Relaxed surfaces of Ga2MgGeN4 (Pmn21)

Miller indices refer to the conventional cell with roughly a = 6.4 Å, b = 5.5 Å, c = 5.2 Å. A slab's termination, or an adsorbate's site, needn't be the most stable one. Unless it was free, the lattice is the bulk crystal's, which may come from another functional.

A (110) slab (12 Ga, 6 Ge, 6 Mg and 24 N atoms), relaxed in r2SCAN+rVV10:
48
Lattice="5.1685 0 0 0 8.4832 0 0 0 26.1611" pbc="T T F"
Mg 2.553 1.786 7.175
N 0.559 1.899 7.199
N 3.249 8.452 7.56
Ga 5.056 0.246 7.726
N 0.662 4.785 8.284
Ge 0.035 3.069 8.499
Ga 2.485 4.778 8.51
N 3.321 3.105 8.585
N 0.733 7.78 9.14
Ge 2.594 7.856 9.136
N 3.24 6.145 9.53
Ga 0.008 6.048 9.561
N 0.638 2.496 10.205
Ga 2.582 2.357 10.286
N 3.11 0.502 10.572
Mg 0.041 0.574 10.655
N 0.526 5.491 11.406
Mg 2.62 5.455 11.4
Ga 0.01 3.609 11.649
N 3.227 3.51 11.719
Ga 2.592 8.435 12.375
N 0.65 8.349 12.478
Ge 0.004 6.641 12.786
N 3.312 6.703 12.859
N 0.728 2.879 13.302
Ge 2.589 2.94 13.375
N 3.234 1.232 13.683
Ga 0.008 1.146 13.786
N 0.643 6.072 14.442
Ga 2.594 5.973 14.512
Mg 0.035 4.127 14.761
N 3.11 4.09 14.755
Mg 2.625 0.525 15.506
N 0.526 0.597 15.589
Ga 5.167 7.225 15.875
N 3.222 7.086 15.956
N 0.656 3.437 16.631
Ga 2.593 3.534 16.6
Ge 0.009 1.725 17.025
N 3.317 1.802 17.021
N 0.737 6.477 17.576
Ga 5.069 4.804 17.651
Ge 2.62 6.513 17.662
N 3.246 4.796 17.877
Ga 2.472 0.853 18.435
N 0.665 1.13 18.601
N 3.143 7.683 18.962
Mg 5.137 7.795 18.986

A (010) slab (8 Ga, 4 Ge, 4 Mg and 16 N atoms), relaxed in r2SCAN+rVV10:
32
Lattice="5.1685 0 0 0 6.4625 0 0 0 23.4955" pbc="T T F"
N 3.247 1.533 7.206
N 3.247 4.93 7.206
Ga 5.036 1.594 7.449
Ga 5.036 4.868 7.449
N 0.764 0 7.925
Ge 2.642 0 7.947
Mg 2.611 3.231 8.015
N 0.562 3.231 8.169
N 3.106 0 9.827
Mg 0.035 0 9.955
N 3.311 3.231 10.044
Ge 5.162 3.231 10.008
Ga 2.602 1.6 10.801
N 0.652 1.729 10.842
N 0.652 4.734 10.842
Ga 2.602 4.862 10.801
N 3.236 1.503 12.653
Ga 0.018 1.631 12.695
Ga 0.018 4.831 12.695
N 3.236 4.96 12.653
N 0.726 0 13.452
Ge 2.578 0 13.488
Mg 2.619 3.231 13.541
N 0.522 3.231 13.668
N 3.147 0 15.327
Mg 0.027 0 15.481
Ge 0.058 3.231 15.548
N 3.349 3.231 15.57
Ga 2.451 1.637 16.046
Ga 2.451 4.825 16.046
N 0.662 1.699 16.289
N 0.662 4.764 16.289

A (230) slab (28 Ga, 14 Ge, 14 Mg and 56 N atoms), relaxed in r2SCAN+rVV10:
112
Lattice="5.1685 0 0 0 22.2862 0 0 0 27.067" pbc="T T F"
N 3.265 0.464 7.176
Mg 2.564 2.31 7.166
N 0.574 2.416 7.213
Ga 5.063 0.695 7.381
N 0.765 21.747 8.567
Ge 2.64 21.772 8.57
Ge 0.041 3.324 8.703
N 3.247 20.07 8.711
N 3.329 3.346 8.795
N 0.666 5.052 8.829
N 3.253 8.76 8.831
Mg 2.553 10.613 8.777
N 0.56 10.719 8.83
Ga 5.059 8.997 9.043
Ga 5.037 20.146 8.953
Ga 2.489 4.996 9.051
N 3.11 0.405 10.221
Mg 0.05 0.483 10.326
Ga 2.593 2.269 10.312
N 0.647 2.441 10.268
Ga 0.013 6.03 10.334
N 3.244 6.133 10.326
N 0.736 7.812 10.263
Ge 2.597 7.884 10.27
Ge 0.034 11.625 10.322
Mg 2.606 18.99 10.25
N 3.319 11.647 10.414
N 0.654 13.358 10.4
N 3.23 17.09 10.401
N 0.552 19.055 10.394
Ga 2.477 13.305 10.616
Ga 5.027 17.284 10.578
N 0.733 16.144 11.791
Ge 2.596 16.213 11.841
N 3.233 3.127 11.95
Ga 0.015 3.241 11.902
N 3.112 8.726 11.896
Ga 2.581 10.599 11.946
N 0.636 10.759 11.901
Ga 0.002 14.349 11.894
N 3.234 14.457 11.875
Ga 2.607 21.774 11.864
N 0.531 5.135 12.037
Mg 2.625 5.094 12.023
Mg 0.044 8.779 11.994
N 3.304 19.964 12.032
Ge 5.158 19.954 12
N 0.652 21.672 11.965
N 3.235 0.492 13.416
N 0.733 2.186 13.371
Ga 0.009 0.398 13.506
Ge 2.595 2.232 13.452
Ga 0.017 11.579 13.542
N 3.097 17.028 13.472
Mg 0.03 17.077 13.505
Ga 2.601 18.939 13.525
N 0.641 19.05 13.486
Ge 0.011 5.999 13.615
Ga 2.593 7.833 13.561
N 3.225 11.468 13.581
Mg 2.614 13.441 13.562
N 0.513 13.49 13.595
N 3.318 6.045 13.696
N 0.651 7.74 13.651
Mg 0.041 3.138 15.044
N 3.116 3.097 15.03
N 0.72 10.553 15.035
N 0.648 5.105 15.117
N 3.236 8.846 15.102
Ge 2.574 10.564 15.067
Ga 5.165 19.919 15.121
Mg 2.628 21.739 15.073
Ga 2.599 4.99 15.165
Ga 0.023 8.744 15.203
Ge 0.012 14.304 15.226
N 0.65 16.06 15.192
Ga 2.586 16.169 15.173
N 3.22 19.758 15.166
N 0.528 21.791 15.171
N 3.317 14.373 15.276
Ga 2.443 13.234 16.489
Ga 5.061 17.212 16.451
N 0.66 2.099 16.741
Ga 2.597 2.202 16.733
Mg 2.634 7.749 16.741
N 3.136 11.463 16.673
N 0.645 13.427 16.666
N 3.238 17.16 16.667
N 0.735 18.871 16.653
Ge 2.618 18.892 16.745
Ge 0.013 0.347 16.797
N 3.321 0.419 16.803
N 3.231 5.791 16.799
Ga 0.009 5.962 16.755
N 0.526 7.827 16.846
Mg 0.022 11.527 16.817
Ga 5.074 3.236 18.016
Ga 2.475 21.521 18.024
Ga 2.453 10.372 18.114
N 3.25 3.18 18.238
N 3.144 19.799 18.237
N 0.668 21.757 18.236
N 0.745 4.886 18.272
Mg 5.138 19.905 18.29
Ge 2.626 4.907 18.364
N 0.663 10.447 18.356
Ge 0.056 8.746 18.497
N 3.349 8.77 18.5
Ga 2.479 7.537 19.686
N 3.158 5.815 19.854
Mg 5.149 5.922 19.901
N 0.681 7.768 19.891

A (100) slab (8 Ga, 4 Ge, 4 Mg and 16 N atoms), relaxed in r2SCAN+rVV10 with the first 16 atoms held:
32
Lattice="5.1685 0 0 0 5.4955 0 0 0 25.7422" pbc="T T F"
N 3.107 0.828 10.391
Mg 0.03 0.902 10.391
N 0.718 4.449 10.391
Ge 2.58 4.53 10.391
N 3.223 3.656 11.894
Ga 2.584 1.827 12
Ga -0.001 3.669 12.014
N 0.639 1.84 12.12
N 3.302 1.046 13.622
Ge 5.164 0.965 13.622
Mg 2.614 4.593 13.622
N 0.523 4.668 13.622
N 0.639 1.84 15.125
Ga 2.584 1.827 15.245
Ga -0.001 3.669 15.231
N 3.223 3.656 15.351
N 3.307 1.009 7.176
N 0.553 4.632 7.165
Mg 2.558 4.632 7.168
Ge 5.03 0.75 7.425
N 0.664 1.858 8.631
Ga 2.603 1.827 8.75
Ga 5.165 3.663 8.742
N 3.221 3.657 8.872
N 3.125 0.825 16.862
Mg 0.032 0.875 16.927
N 0.734 4.459 16.853
Ge 2.594 4.538 16.88
Ga 2.43 1.959 18.273
Ga 5.101 3.439 18.273
N 3.262 3.648 18.354
N 0.656 1.804 18.629

A (120) slab (20 Ga, 10 Ge, 10 Mg and 40 N atoms), relaxed in r2SCAN+rVV10:
80
Lattice="5.1685 0 0 0 14.0448 0 0 0 27.8028" pbc="T T F"
N 3.262 0.733 7.17
Ga 5.061 0.938 7.399
Mg 2.562 2.569 7.366
N 0.571 2.67 7.43
N 3.245 11.94 8.401
N 0.762 13.621 8.435
Ge 2.638 13.646 8.442
Ga 5.037 11.982 8.645
Ge 0.037 3.407 9.009
N 3.324 3.42 9.102
N 0.66 5.112 9.336
Ga 2.484 5.028 9.549
N 3.233 8.783 9.776
Mg 2.606 10.686 9.805
Ga 5.03 8.952 9.985
N 0.55 10.739 9.956
N 3.108 0.335 10.185
Mg 0.046 0.398 10.294
Ga 2.589 2.175 10.486
N 0.643 2.352 10.463
Ga 0.006 5.903 10.946
N 3.237 6.005 10.952
N 0.734 7.697 11.078
Ge 2.598 7.754 11.111
Ge 5.161 11.459 11.648
N 3.306 11.47 11.688
Ga 2.604 13.283 11.71
N 0.65 13.173 11.797
N 3.229 2.839 12.213
Ga 0.011 2.958 12.177
N 0.528 4.825 12.532
Mg 2.62 4.78 12.517
N 3.106 8.402 12.814
Mg 0.034 8.433 12.917
Ga 2.598 10.283 13.044
N 0.646 10.403 13.018
N 3.233 0.058 13.367
Ga 0.006 13.996 13.443
N 0.729 1.745 13.517
Ge 2.59 1.779 13.601
Ge 0.006 5.495 14.201
N 3.314 5.529 14.286
N 0.648 7.217 14.436
Ga 2.59 7.323 14.36
N 3.23 10.916 14.785
Ga 0.014 11.035 14.759
Mg 2.619 12.886 14.885
N 0.522 12.917 14.989
N 3.112 2.449 15.271
Mg 0.036 2.494 15.286
Ga 2.595 4.317 15.626
N 0.645 4.435 15.59
N 3.234 8.146 16.005
Ga 0.02 8.036 16.093
N 0.721 9.849 16.115
Ge 2.577 9.86 16.155
Ge 0.014 13.565 16.691
N 3.318 13.622 16.725
N 0.653 1.269 16.85
Ga 2.59 1.371 16.857
N 3.227 4.922 17.34
Ga 0.005 5.1 17.317
Mg 2.631 6.876 17.509
N 0.524 6.939 17.618
N 3.135 10.58 17.847
Ga 2.445 12.367 17.817
Mg 0.022 10.633 17.997
N 0.648 12.536 18.027
Ga 5.069 2.246 18.254
N 3.244 2.162 18.466
N 0.74 3.855 18.701
Ge 2.621 3.867 18.793
Ga 2.453 9.337 19.158
Ge 0.054 7.673 19.361
N 3.346 7.698 19.368
N 0.661 9.379 19.402
N 3.155 4.604 20.373
Mg 5.146 4.705 20.437
Ga 2.477 6.336 20.404
N 0.678 6.541 20.633

A (210) slab (16 Ga, 8 Ge, 8 Mg and 32 N atoms), relaxed in r2SCAN+rVV10:
64
Lattice="5.1685 0 0 0 12.7501 0 0 0 23.791" pbc="T T F"
N 0.654 10.487 7.127
N 0.701 7.101 7.244
Mg 2.567 0.82 7.316
N 0.572 0.914 7.33
N 0.651 3.959 7.377
Ge 2.4 7.18 7.55
Ga 2.4 10.391 7.515
Ga 2.463 4.011 7.58
Mg 0.011 8.837 8.018
Ga 0.023 5.581 8.126
N 3.257 5.655 8.056
N 3.146 8.716 8.145
Ga 0.058 11.998 8.07
Ge 0.046 2.403 8.168
N 3.33 2.5 8.242
N 3.271 11.909 8.267
N 0.649 2.47 9.965
N 0.743 11.854 9.983
Ge 2.59 11.929 10.026
Ga 2.581 2.358 10.082
Mg 2.619 5.588 10.123
N 0.525 5.653 10.077
N 0.644 8.725 10.097
Ga 2.579 8.79 10.099
N 3.137 0.712 10.935
Mg 0.054 0.764 10.94
Ga 0.028 10.364 10.943
N 3.25 10.408 10.867
Ga 0.014 3.978 10.953
Ge 0.012 7.216 10.96
N 3.315 7.275 11.025
N 3.235 3.895 11.076
N 0.651 7.217 12.715
Ga 2.613 0.748 12.848
N 0.731 3.838 12.766
Ge 2.596 3.896 12.831
Ga 2.598 7.135 12.838
N 0.665 0.704 12.924
Mg 2.638 10.348 12.851
N 0.553 10.4 12.856
Ga 5.163 2.323 13.692
N 3.229 2.387 13.694
Mg 0.035 5.524 13.668
N 3.109 5.46 13.714
Ga 5.165 8.754 13.709
N 3.233 8.642 13.826
Ge 0.005 11.934 13.765
N 3.327 12.008 13.808
N 0.746 8.612 15.549
N 0.687 11.954 15.524
N 0.562 2.396 15.646
Ge 2.63 8.71 15.623
N 0.672 5.457 15.735
Ga 2.607 5.531 15.665
Ga 2.642 11.865 15.721
Mg 2.595 2.275 15.773
Ge 4.984 3.933 16.241
Ga 5.047 7.101 16.211
Ga 4.984 0.722 16.277
N 3.235 7.153 16.414
N 3.285 4.011 16.547
N 3.156 10.198 16.461
Mg 5.152 10.292 16.475
N 3.238 0.625 16.664
